Relaxed point defects in WMg3N4 (I-43m)

Each is one defect in a periodic cell, named by the atoms that it adds and removes. Nearby atoms may have rearranged, and its site needn't be the most stable one. Unless it was free, the lattice is the bulk crystal's, which may come from another functional.

One interstitial Cu atom (CuMg48N64W16, charge +1), loosely relaxed in r2SCAN:
129
Lattice="-8.653 -8.653 0 -8.653 0 -8.653 0 -8.653 -8.653" pbc="T T T"
W -16.089 -16.088 -16.246
Mg -14.045 -14.046 -16.234
Mg -11.916 -11.916 -16.233
W -9.872 -9.873 -16.246
Mg -7.453 -9.856 -14.421
Mg -9.858 -7.451 -14.424
N -9.696 -9.696 -14.324
N -7.612 -7.613 -14.325
W -11.799 -14.163 -14.172
W -14.163 -11.798 -14.174
Mg -14.086 -16.24 -14.056
Mg -16.24 -14.086 -14.055
Mg -9.721 -11.875 -14.056
Mg -11.874 -9.722 -14.056
N -13.987 -13.987 -13.98
N -11.973 -11.974 -13.979
Cu -8.655 -8.649 -12.992
N -11.99 -13.97 -11.984
N -13.968 -11.992 -11.986
Mg -11.909 -16.24 -11.923
Mg -9.72 -14.052 -11.923
Mg -16.239 -11.91 -11.924
N -9.873 -11.918 -11.901
Mg -7.581 -11.876 -11.924
N -11.917 -9.873 -11.902
Mg -14.051 -9.722 -11.923
Mg -5.433 -9.726 -11.923
Mg -11.874 -7.582 -11.924
N -5.39 -7.434 -11.901
Mg -9.726 -5.433 -11.924
N -7.433 -5.391 -11.901
W -14.137 -14.139 -11.813
W -11.822 -11.822 -11.813
N -7.613 -9.695 -11.653
N -9.695 -7.613 -11.652
Mg -9.852 -9.855 -11.559
Mg -7.453 -7.455 -11.557
N -11.916 -11.917 -9.875
N -5.391 -5.391 -9.875
W -9.861 -16.1 -9.843
Mg -7.576 -14.031 -9.763
W -16.099 -9.862 -9.841
Mg -3.277 -9.732 -9.762
Mg -14.029 -7.577 -9.761
Mg -9.731 -3.279 -9.761
N -9.729 -14.181 -9.747
Mg -11.914 -14.047 -9.737
Mg -9.734 -11.956 -9.709
Mg -14.046 -11.915 -9.737
Mg -5.393 -11.915 -9.733
N -7.578 -11.784 -9.704
W -7.441 -9.868 -9.729
N -14.18 -9.73 -9.748
Mg -11.955 -9.734 -9.71
N -5.525 -9.73 -9.704
N -11.783 -7.578 -9.704
Mg -5.351 -7.574 -9.708
N -3.127 -7.579 -9.748
W -9.866 -7.442 -9.73
N -9.73 -5.525 -9.702
Mg -11.914 -5.394 -9.732
Mg -7.574 -5.352 -9.709
N -7.578 -3.128 -9.748
N -9.685 -9.685 -9.559
N -7.622 -7.622 -9.558
N -1.025 -7.63 -7.772
N -7.628 -1.027 -7.771
N -7.644 -9.663 -7.653
N -9.662 -7.646 -7.653
N -7.579 -14.173 -7.619
Mg -9.733 -14.004 -7.615
Mg -11.913 -11.913 -7.6
Mg -7.576 -11.929 -7.561
N -9.731 -11.782 -7.577
Mg -14.005 -9.734 -7.615
N -11.782 -9.731 -7.577
Mg -5.379 -9.732 -7.561
N -3.134 -9.73 -7.619
N -14.173 -7.579 -7.619
Mg -11.929 -7.576 -7.56
N -5.526 -7.578 -7.576
Mg -3.304 -7.576 -7.616
N -7.577 -5.525 -7.576
Mg -9.732 -5.379 -7.56
Mg -5.395 -5.395 -7.601
Mg -7.574 -3.303 -7.615
N -9.73 -3.134 -7.619
W -9.865 -9.864 -7.485
W -7.444 -7.443 -7.484
N -3.266 -5.39 -7.455
N -5.39 -3.266 -7.455
N -5.391 -11.918 -7.438
N -11.917 -5.392 -7.437
N -9.728 -9.729 -5.547
N -7.579 -7.581 -5.546
W -3.181 -5.476 -5.523
W -5.475 -3.178 -5.523
Mg -9.728 -11.913 -5.4
N -7.431 -11.921 -5.399
N -5.387 -9.876 -5.398
Mg -11.912 -9.728 -5.4
Mg -7.589 -9.72 -5.405
Mg -9.719 -7.589 -5.405
Mg -5.396 -7.581 -5.4
N -11.921 -7.432 -5.398
N -3.265 -7.429 -5.425
N -9.876 -5.387 -5.397
Mg -7.579 -5.397 -5.399
N -1.226 -5.391 -5.425
N -7.429 -3.265 -5.425
N -5.391 -1.226 -5.424
N -5.319 -5.321 -5.349
N -3.335 -3.335 -5.349
Mg -9.722 -9.723 -3.267
Mg -7.585 -7.586 -3.267
N -5.385 -7.432 -3.271
N -7.43 -5.386 -3.271
N -3.329 -5.325 -3.34
N -5.324 -3.33 -3.343
N -1.223 -3.27 -3.27
N -3.27 -1.224 -3.271
N -7.582 -9.726 -3.125
N -9.725 -7.584 -3.126
W -5.506 -5.509 -3.142
W -3.147 -3.148 -3.142
N -5.392 -5.392 -1.228
N -3.262 -3.263 -1.228
N -7.637 -7.637 -1.018
N -1.018 -1.018 -1.018

One interstitial Cu atom (CuMg48N64W16, charge +3, atomic moments summing to 1.5 μB), loosely relaxed in r2SCAN:
129
Lattice="-8.653 -8.653 0 -8.653 0 -8.653 0 -8.653 -8.653" pbc="T T T"
W -16.095 -16.099 -16.331
W -9.874 -9.876 -16.332
Mg -14.045 -14.046 -16.234
Mg -11.925 -11.928 -16.234
Mg -9.875 -7.445 -14.453
Mg -7.444 -9.876 -14.448
N -9.67 -9.671 -14.309
N -7.647 -7.649 -14.31
W -11.797 -14.177 -14.171
W -14.174 -11.796 -14.172
Mg -14.096 -16.257 -14.05
Mg -16.253 -14.097 -14.049
N -13.997 -13.999 -13.986
N -11.975 -11.976 -13.986
Mg -9.719 -11.876 -14.05
Mg -11.874 -9.717 -14.05
Cu -8.66 -8.656 -12.988
N -11.996 -13.977 -11.994
N -13.973 -11.998 -11.995
Mg -11.918 -16.252 -11.933
Mg -9.723 -14.052 -11.933
Mg -16.247 -11.921 -11.932
N -9.88 -11.924 -11.903
Mg -7.596 -11.879 -11.936
N -11.921 -9.882 -11.903
Mg -14.05 -9.723 -11.933
Mg -5.44 -9.727 -11.937
Mg -11.876 -7.595 -11.938
N -5.394 -7.44 -11.903
Mg -9.722 -5.442 -11.936
N -7.437 -5.397 -11.902
W -14.135 -14.14 -11.82
W -11.835 -11.835 -11.819
N -7.653 -9.665 -11.667
N -9.663 -7.654 -11.665
Mg -9.872 -9.877 -11.539
Mg -7.442 -7.445 -11.537
N -11.92 -11.923 -9.88
N -5.396 -5.398 -9.88
W -9.889 -16.083 -9.848
N -9.736 -14.182 -9.751
Mg -7.577 -14.02 -9.779
W -16.079 -9.89 -9.847
N -14.179 -9.737 -9.751
Mg -3.299 -9.743 -9.779
Mg -14.017 -7.578 -9.779
N -3.137 -7.583 -9.752
Mg -9.74 -3.301 -9.778
N -7.581 -3.138 -9.751
Mg -11.929 -14.043 -9.737
Mg -9.748 -11.968 -9.718
Mg -14.041 -11.932 -9.736
Mg -5.394 -11.925 -9.748
N -7.59 -11.774 -9.717
W -7.449 -9.868 -9.651
Mg -11.965 -9.75 -9.718
N -5.544 -9.729 -9.716
N -11.773 -7.591 -9.716
Mg -5.349 -7.571 -9.717
W -9.868 -7.451 -9.654
N -9.727 -5.546 -9.715
Mg -11.924 -5.395 -9.747
Mg -7.568 -5.352 -9.718
N -9.687 -9.687 -9.547
N -7.628 -7.633 -9.546
N -1.028 -7.638 -7.787
N -7.635 -1.031 -7.784
N -7.642 -9.676 -7.668
N -9.672 -7.648 -7.668
N -7.59 -14.196 -7.616
Mg -9.748 -14.003 -7.616
Mg -7.577 -11.954 -7.553
Mg -11.929 -11.931 -7.598
N -9.735 -11.793 -7.582
Mg -14.003 -9.752 -7.613
N -11.792 -9.737 -7.581
Mg -5.365 -9.741 -7.553
N -3.124 -9.729 -7.615
N -14.193 -7.592 -7.616
Mg -11.952 -7.579 -7.553
N -5.524 -7.583 -7.581
Mg -3.315 -7.569 -7.614
N -7.582 -5.527 -7.581
Mg -9.74 -5.368 -7.553
Mg -5.387 -5.39 -7.598
Mg -7.569 -3.316 -7.615
N -9.727 -3.125 -7.616
W -9.892 -9.894 -7.479
W -7.425 -7.427 -7.48
N -3.269 -5.396 -7.453
N -5.395 -3.272 -7.453
N -5.4 -11.919 -7.441
N -11.918 -5.402 -7.441
N -9.729 -9.731 -5.556
N -7.588 -7.59 -5.556
W -3.182 -5.478 -5.515
W -5.483 -3.189 -5.514
Mg -9.73 -11.921 -5.397
N -7.439 -11.925 -5.404
N -5.393 -9.879 -5.404
Mg -11.92 -9.735 -5.397
Mg -7.594 -9.725 -5.401
Mg -9.724 -7.596 -5.401
Mg -5.397 -7.586 -5.397
N -11.924 -7.442 -5.404
N -3.27 -7.436 -5.431
N -9.878 -5.395 -5.404
Mg -7.587 -5.4 -5.397
N -1.229 -5.396 -5.431
N -7.437 -3.272 -5.431
N -5.395 -1.232 -5.43
N -5.328 -5.327 -5.343
N -3.336 -3.341 -5.343
Mg -9.726 -9.728 -3.271
Mg -7.591 -7.593 -3.272
N -5.393 -7.442 -3.274
N -7.44 -5.395 -3.273
N -3.326 -5.339 -3.345
N -5.337 -3.33 -3.347
N -1.224 -3.273 -3.273
N -3.27 -1.228 -3.273
W -5.517 -5.52 -3.154
W -3.146 -3.149 -3.153
N -7.588 -9.73 -3.118
N -9.729 -7.591 -3.12
N -5.4 -5.401 -1.234
N -3.264 -3.267 -1.233
N -7.637 -7.64 -1.01
N -1.027 -1.028 -1.009

One interstitial Cu atom (CuMg48N64W16, charge -1), loosely relaxed in r2SCAN:
129
Lattice="-8.653 -8.653 0 -8.653 0 -8.653 0 -8.653 -8.653" pbc="T T T"
Mg -11.913 -11.907 -16.294
Mg -14.064 -14.042 -16.241
W -16.127 -16.117 -16.128
W -9.846 -9.861 -16.141
W -11.823 -14.168 -14.161
W -14.129 -11.788 -14.16
N -9.707 -9.755 -14.196
N -7.581 -7.592 -14.189
Mg -16.237 -14.052 -14.051
Mg -9.746 -11.903 -14.052
Mg -11.893 -9.671 -14.059
Mg -7.577 -9.736 -14.072
Mg -14.07 -16.244 -14.047
N -13.979 -13.989 -13.982
N -11.992 -11.971 -13.985
Mg -9.615 -7.753 -13.704
N -11.996 -13.985 -11.98
N -13.97 -11.981 -11.98
Mg -11.91 -16.297 -11.904
Mg -9.745 -14.049 -11.904
Mg -16.215 -11.901 -11.903
N -9.879 -11.909 -11.912
Mg -7.594 -11.898 -11.899
N -11.917 -9.871 -11.901
Mg -5.355 -9.762 -11.902
Mg -14.066 -9.71 -11.903
Mg -11.926 -7.581 -11.921
N -5.394 -7.441 -11.91
Mg -9.657 -5.416 -11.867
N -7.428 -5.399 -11.903
W -14.137 -14.168 -11.793
W -11.824 -11.789 -11.8
Mg -9.732 -9.765 -11.832
N -7.588 -9.718 -11.751
Mg -7.539 -7.58 -11.835
N -9.699 -7.602 -11.706
W -9.842 -16.132 -9.851
N -11.917 -11.897 -9.875
N -5.394 -5.398 -9.87
N -9.707 -14.191 -9.755
Mg -5.354 -11.904 -9.762
Mg -9.736 -11.832 -9.769
W -16.135 -9.836 -9.828
W -7.457 -9.823 -9.821
Mg -3.231 -9.802 -9.802
Mg -5.441 -7.576 -9.764
W -9.871 -7.473 -9.783
Mg -11.897 -14.052 -9.676
Mg -7.572 -14.065 -9.741
Mg -14.062 -11.905 -9.715
N -7.588 -11.752 -9.72
N -14.19 -9.726 -9.728
Mg -11.945 -9.724 -9.725
N -5.547 -9.717 -9.717
Mg -14.071 -7.577 -9.738
N -11.781 -7.576 -9.71
N -3.105 -7.602 -9.738
N -9.716 -5.552 -9.706
Mg -11.924 -5.361 -9.719
Mg -7.571 -5.392 -9.719
Mg -9.757 -3.256 -9.742
N -7.585 -3.121 -9.729
N -9.677 -9.643 -9.644
N -7.636 -7.647 -9.638
Mg -9.619 -13.701 -7.751
N -0.865 -7.78 -7.779
N -7.647 -9.636 -7.656
N -9.662 -7.651 -7.651
Mg -3.575 -7.709 -7.709
N -7.626 -1.027 -7.664
N -7.581 -14.181 -7.594
Mg -11.929 -11.917 -7.586
Mg -7.535 -11.837 -7.578
N -9.698 -11.706 -7.603
Mg -5.441 -9.764 -7.579
Mg -14.071 -9.737 -7.581
N -11.782 -9.707 -7.578
N -3.109 -9.74 -7.604
N -14.195 -7.587 -7.589
Mg -11.956 -7.564 -7.566
N -5.571 -7.6 -7.6
N -7.587 -5.538 -7.576
Mg -9.741 -5.378 -7.569
Mg -5.349 -5.387 -7.553
Mg -7.578 -3.255 -7.595
N -9.716 -3.129 -7.592
W -9.87 -9.789 -7.47
W -7.476 -7.458 -7.469
N -3.241 -5.372 -7.488
N -5.394 -11.908 -7.437
N -11.926 -5.397 -7.433
N -5.417 -3.26 -7.439
Cu -1.934 -6.705 -6.705
N -9.717 -9.706 -5.55
N -7.587 -7.575 -5.543
W -5.553 -3.135 -5.493
Mg -9.652 -11.866 -5.414
N -7.423 -11.902 -5.398
N -5.394 -9.87 -5.398
Mg -11.922 -9.719 -5.36
Mg -7.574 -9.714 -5.391
Mg -9.735 -7.57 -5.379
Mg -5.352 -7.552 -5.392
N -3.241 -7.489 -5.377
N -11.923 -7.436 -5.396
N -9.883 -5.392 -5.391
Mg -7.6 -5.402 -5.4
N -7.465 -3.259 -5.399
N -3.352 -3.218 -5.398
N -5.425 -1.208 -5.391
N -5.328 -5.303 -5.299
N -1.187 -5.346 -5.348
W -3.171 -5.247 -5.255
N -5.418 -7.442 -3.261
N -7.469 -5.398 -3.26
N -5.346 -3.348 -3.35
W -3.086 -3.28 -3.284
N -1.178 -3.27 -3.271
N -3.246 -1.199 -3.255
Mg -9.755 -9.74 -3.249
Mg -7.58 -7.595 -3.249
N -3.36 -5.391 -3.219
N -7.586 -9.728 -3.117
N -9.715 -7.591 -3.122
W -5.557 -5.502 -3.138
N -5.424 -5.39 -1.207
N -3.247 -3.256 -1.202
N -7.621 -7.655 -1.023
N -0.986 -1.026 -1.019

One interstitial Cu atom (CuMg48N64W16, charge +2, atomic moments summing to 0.8 μB), loosely relaxed in r2SCAN:
129
Lattice="-8.653 -8.653 0 -8.653 0 -8.653 0 -8.653 -8.653" pbc="T T T"
Mg -14.06 -14.084 -16.267
Mg -11.897 -11.93 -16.291
W -9.803 -9.837 -16.161
W -16.123 -16.112 -16.128
W -11.751 -14.154 -14.202
W -14.203 -11.962 -14.188
Mg -11.774 -10.101 -14.201
N -9.716 -9.744 -14.207
N -7.596 -7.586 -14.203
Mg -14.049 -16.238 -14.05
Mg -16.272 -14.088 -14.061
Mg -9.671 -11.928 -14.067
Mg -7.587 -9.71 -14.054
Mg -9.764 -7.591 -14.051
N -14.007 -13.977 -13.995
N -11.947 -12.094 -14.008
Cu -12.972 -8.669 -12.987
N -11.968 -13.975 -11.968
N -14.006 -12.094 -11.957
N -11.945 -9.983 -11.974
Mg -11.911 -16.238 -11.913
Mg -9.689 -14.085 -11.901
Mg -16.288 -11.93 -11.896
N -9.852 -11.937 -11.909
Mg -7.609 -11.873 -11.901
Mg -9.762 -9.713 -11.92
Mg -5.397 -9.72 -11.914
Mg -7.589 -7.592 -11.91
N -5.399 -7.436 -11.91
Mg -9.68 -5.374 -11.897
N -7.46 -5.412 -11.902
W -14.207 -14.163 -11.758
W -11.76 -11.954 -11.771
Mg -14.187 -10.094 -11.767
N -7.596 -9.716 -11.758
N -9.718 -7.562 -11.754
Mg -11.779 -7.208 -11.769
N -11.909 -11.926 -9.861
N -5.404 -5.409 -9.85
W -9.831 -16.115 -9.833
W -16.163 -9.835 -9.798
W -7.473 -9.836 -9.836
Mg -11.917 -9.708 -9.763
Mg -14.054 -7.593 -9.766
W -9.802 -7.472 -9.803
N -9.722 -14.198 -9.719
Mg -11.902 -14.086 -9.694
Mg -7.589 -14.052 -9.721
Mg -14.064 -11.929 -9.673
Mg -9.717 -11.898 -9.72
Mg -5.406 -11.872 -9.705
N -7.587 -11.755 -9.719
N -14.206 -9.742 -9.714
N -9.663 -9.652 -9.66
N -5.55 -9.717 -9.714
Mg -3.256 -9.712 -9.724
N -11.758 -7.562 -9.717
Mg -5.394 -7.591 -9.721
N -3.104 -7.586 -9.712
N -9.719 -5.536 -9.718
Mg -11.899 -5.374 -9.679
Mg -7.593 -5.395 -9.714
Mg -9.72 -3.258 -9.719
N -7.591 -3.117 -9.717
N -7.66 -7.643 -9.644
N -9.642 -7.65 -7.666
N -1 -7.661 -7.654
N -7.664 -1.003 -7.664
N -7.588 -14.196 -7.591
Mg -9.718 -14.054 -7.589
Mg -11.903 -11.872 -7.606
Mg -7.59 -11.896 -7.591
N -9.72 -11.757 -7.591
Mg -14.052 -9.714 -7.585
N -11.761 -9.716 -7.595
N -3.105 -9.745 -7.597
N -7.65 -9.642 -7.648
N -14.201 -7.586 -7.597
Mg -11.913 -7.59 -7.587
N -5.546 -7.561 -7.592
N -7.589 -5.534 -7.591
Mg -9.712 -5.394 -7.596
Mg -5.41 -5.374 -7.628
Mg -7.59 -3.259 -7.592
N -9.717 -3.12 -7.593
W -9.842 -9.841 -7.471
Mg -5.39 -9.71 -7.545
Mg -3.254 -7.593 -7.543
W -7.499 -7.47 -7.502
N -11.904 -5.409 -7.457
N -5.402 -3.242 -7.453
N -5.399 -11.927 -7.445
N -3.256 -5.375 -7.447
N -7.589 -7.562 -5.551
N -9.713 -9.716 -5.549
Mg -5.528 -7.209 -5.538
W -3.105 -5.355 -5.536
W -5.55 -3.147 -5.539
Mg -9.697 -11.87 -5.406
N -7.456 -11.934 -5.401
Mg -11.914 -9.72 -5.396
Mg -7.547 -9.711 -5.387
Mg -9.719 -7.593 -5.397
N -11.91 -7.432 -5.398
N -9.847 -5.413 -5.406
Mg -7.629 -5.377 -5.411
N -1.197 -5.365 -5.4
N -5.361 -5.215 -5.354
N -7.459 -3.238 -5.406
N -5.398 -1.214 -5.398
N -5.359 -9.983 -5.337
N -3.289 -7.323 -5.344
N -3.303 -3.322 -5.341
Mg -9.721 -9.712 -3.254
Mg -7.545 -7.59 -3.256
N -5.371 -7.327 -3.314
N -7.458 -5.364 -3.256
N -3.302 -5.214 -3.303
N -5.338 -3.324 -3.321
N -1.199 -3.239 -3.251
N -3.256 -1.21 -3.257
N -7.594 -9.743 -3.098
N -9.711 -7.587 -3.104
W -5.548 -5.374 -3.118
W -3.111 -3.138 -3.114
N -5.399 -5.374 -1.207
N -3.253 -3.241 -1.201
N -7.65 -7.65 -1.003
N -0.995 -1.01 -0.992
